Relaxed structures from a DFT study of N2 adsorbed on Ir(211)

They can include metastable forms and reference structures, such as a clean host or a free molecule. Learned potentials proposed many of the starting structures, and made any amorphous part.

A slab (Ir72N2), relaxed in rev-vdW-DF2 with the first 36 atoms held:
74
Lattice="10.5678 0 0 -2.1136 10.3543 0 0 0 25" pbc="T T F"
Ir 9.511 0.863 6
Ir 7.397 2.589 6
Ir 5.284 4.314 6
Ir 3.17 6.04 6
Ir 1.057 7.766 6
Ir -1.057 9.492 6
Ir 3.523 0 6.788
Ir 1.409 1.726 6.788
Ir -0.705 3.451 6.788
Ir 7.75 5.177 6.788
Ir 5.636 6.903 6.788
Ir 3.523 8.629 6.788
Ir 5.988 0.863 7.575
Ir 3.875 2.589 7.575
Ir 1.761 4.314 7.575
Ir -0.352 6.04 7.575
Ir 8.102 7.766 7.575
Ir 5.988 9.492 7.575
Ir 0 0 8.363
Ir 8.454 1.726 8.363
Ir 6.341 3.451 8.363
Ir 4.227 5.177 8.363
Ir 2.114 6.903 8.363
Ir 0 8.629 8.363
Ir 2.466 0.863 9.151
Ir 0.352 2.589 9.151
Ir 8.806 4.314 9.151
Ir 6.693 6.04 9.151
Ir 4.579 7.766 9.151
Ir 2.466 9.492 9.151
Ir 7.045 0 9.938
Ir 4.932 1.726 9.938
Ir 2.818 3.451 9.938
Ir 0.705 5.177 9.938
Ir -1.409 6.903 9.938
Ir 7.045 8.629 9.938
Ir 9.493 0.843 10.722
Ir 7.382 2.57 10.715
Ir 5.27 4.296 10.718
Ir 3.156 6.022 10.718
Ir 1.041 7.747 10.715
Ir -1.072 9.47 10.722
Ir 1.388 1.7 11.453
Ir 9.842 3.427 11.453
Ir 7.729 5.155 11.455
Ir 5.616 6.878 11.46
Ir 3.505 8.604 11.455
Ir 1.39 10.329 11.453
Ir 6.004 0.864 12.258
Ir 3.877 2.598 12.252
Ir 1.77 4.318 12.252
Ir -0.354 6.055 12.258
Ir 8.088 7.782 12.279
Ir 6.007 9.481 12.279
Ir 0.007 0.008 13.133
Ir 8.458 1.726 13.146
Ir 6.341 3.451 13.145
Ir 2.113 6.903 13.145
Ir -0.001 8.633 13.146
Ir 4.227 5.178 13.152
Ir 2.457 0.856 13.774
Ir 0.347 2.578 13.774
Ir 8.795 4.293 13.773
Ir 6.684 6.013 13.775
Ir 4.554 7.752 13.775
Ir 2.447 9.476 13.773
Ir 4.87 1.652 14.494
Ir 2.759 3.38 14.503
Ir 0.644 5.102 14.494
Ir 9.125 6.804 14.495
Ir 4.841 10.302 14.495
Ir 7.012 8.587 14.581
N 7.152 8.761 16.496
N 7.255 8.888 17.606

A slab (Ir72N2), relaxed in rev-vdW-DF2 with the first 36 atoms held:
74
Lattice="10.5678 0 0 -2.1136 10.3543 0 0 0 25" pbc="T T F"
Ir 9.511 0.863 6
Ir 7.397 2.589 6
Ir 5.284 4.314 6
Ir 3.17 6.04 6
Ir 1.057 7.766 6
Ir -1.057 9.492 6
Ir 3.523 0 6.788
Ir 1.409 1.726 6.788
Ir -0.705 3.451 6.788
Ir 7.75 5.177 6.788
Ir 5.636 6.903 6.788
Ir 3.523 8.629 6.788
Ir 5.988 0.863 7.575
Ir 3.875 2.589 7.575
Ir 1.761 4.314 7.575
Ir -0.352 6.04 7.575
Ir 8.102 7.766 7.575
Ir 5.988 9.492 7.575
Ir 0 0 8.363
Ir 8.454 1.726 8.363
Ir 6.341 3.451 8.363
Ir 4.227 5.177 8.363
Ir 2.114 6.903 8.363
Ir 0 8.629 8.363
Ir 2.466 0.863 9.151
Ir 0.352 2.589 9.151
Ir 8.806 4.314 9.151
Ir 6.693 6.04 9.151
Ir 4.579 7.766 9.151
Ir 2.466 9.492 9.151
Ir 7.045 0 9.938
Ir 4.932 1.726 9.938
Ir 2.818 3.451 9.938
Ir 0.705 5.177 9.938
Ir -1.409 6.903 9.938
Ir 7.045 8.629 9.938
Ir 9.498 0.845 10.717
Ir 7.378 2.571 10.713
Ir 5.268 4.294 10.717
Ir 3.156 6.022 10.718
Ir 1.039 7.747 10.718
Ir -1.073 9.468 10.72
Ir 1.388 10.33 11.449
Ir 1.388 1.703 11.454
Ir 9.84 3.426 11.454
Ir 7.73 5.157 11.45
Ir 5.616 6.882 11.46
Ir 3.505 8.603 11.459
Ir 6.006 0.859 12.28
Ir 3.88 2.594 12.254
Ir 1.766 4.326 12.255
Ir -0.352 6.055 12.257
Ir 8.072 7.787 12.289
Ir 5.996 9.502 12.269
Ir 0 0.012 13.132
Ir 8.457 1.729 13.126
Ir 6.342 3.451 13.144
Ir 2.117 6.906 13.147
Ir 0.006 8.632 13.149
Ir 4.227 5.18 13.153
Ir 2.447 0.853 13.772
Ir 0.349 2.584 13.774
Ir 8.797 4.301 13.773
Ir 6.676 5.991 13.764
Ir 4.564 7.745 13.78
Ir 2.434 9.48 13.768
Ir 6.924 0.001 14.534
Ir 4.844 1.669 14.501
Ir 2.765 3.38 14.502
Ir 0.642 5.109 14.499
Ir 9.11 6.811 14.499
Ir 7.109 8.532 14.588
N 6.389 9.449 16.132
N 5.636 10.199 16.601

A slab (Ir72N2), relaxed in rev-vdW-DF2 with the first 36 atoms held:
74
Lattice="10.5678 0 0 -2.1136 10.3543 0 0 0 25" pbc="T T F"
Ir 9.511 0.863 6
Ir 7.397 2.589 6
Ir 5.284 4.314 6
Ir 3.17 6.04 6
Ir 1.057 7.766 6
Ir -1.057 9.492 6
Ir 3.523 0 6.788
Ir 1.409 1.726 6.788
Ir -0.705 3.451 6.788
Ir 7.75 5.177 6.788
Ir 5.636 6.903 6.788
Ir 3.523 8.629 6.788
Ir 5.988 0.863 7.575
Ir 3.875 2.589 7.575
Ir 1.761 4.314 7.575
Ir -0.352 6.04 7.575
Ir 8.102 7.766 7.575
Ir 5.988 9.492 7.575
Ir 0 0 8.363
Ir 8.454 1.726 8.363
Ir 6.341 3.451 8.363
Ir 4.227 5.177 8.363
Ir 2.114 6.903 8.363
Ir 0 8.629 8.363
Ir 2.466 0.863 9.151
Ir 0.352 2.589 9.151
Ir 8.806 4.314 9.151
Ir 6.693 6.04 9.151
Ir 4.579 7.766 9.151
Ir 2.466 9.492 9.151
Ir 7.045 0 9.938
Ir 4.932 1.726 9.938
Ir 2.818 3.451 9.938
Ir 0.705 5.177 9.938
Ir -1.409 6.903 9.938
Ir 7.045 8.629 9.938
Ir 9.495 0.846 10.715
Ir 7.386 2.575 10.718
Ir 5.27 4.295 10.715
Ir 3.156 6.024 10.714
Ir 1.045 7.751 10.719
Ir -1.07 9.474 10.714
Ir 1.388 1.7 11.452
Ir 9.84 3.423 11.453
Ir 7.726 5.149 11.453
Ir 5.615 6.877 11.452
Ir 3.49 8.61 11.483
Ir 1.398 10.318 11.483
Ir 3.878 2.588 12.246
Ir 5.987 9.495 12.246
Ir 5.981 0.854 12.26
Ir 1.763 4.323 12.253
Ir -0.351 6.042 12.255
Ir 8.11 7.77 12.253
Ir -0.001 0.004 13.146
Ir 8.45 1.722 13.149
Ir 6.338 3.446 13.149
Ir 4.231 5.177 13.146
Ir 2.113 6.876 13.106
Ir -0.026 8.622 13.106
Ir 2.443 0.871 13.774
Ir 0.343 2.574 13.774
Ir 8.79 4.294 13.774
Ir 6.68 6.028 13.774
Ir 4.592 7.745 13.774
Ir 2.441 9.461 13.95
Ir 4.874 1.711 14.497
Ir 2.759 3.393 14.498
Ir 0.636 5.098 14.5
Ir 9.094 6.82 14.5
Ir 7 8.559 14.499
Ir 4.929 10.296 14.497
N 2.037 8.965 15.782
N 1.788 8.66 16.827
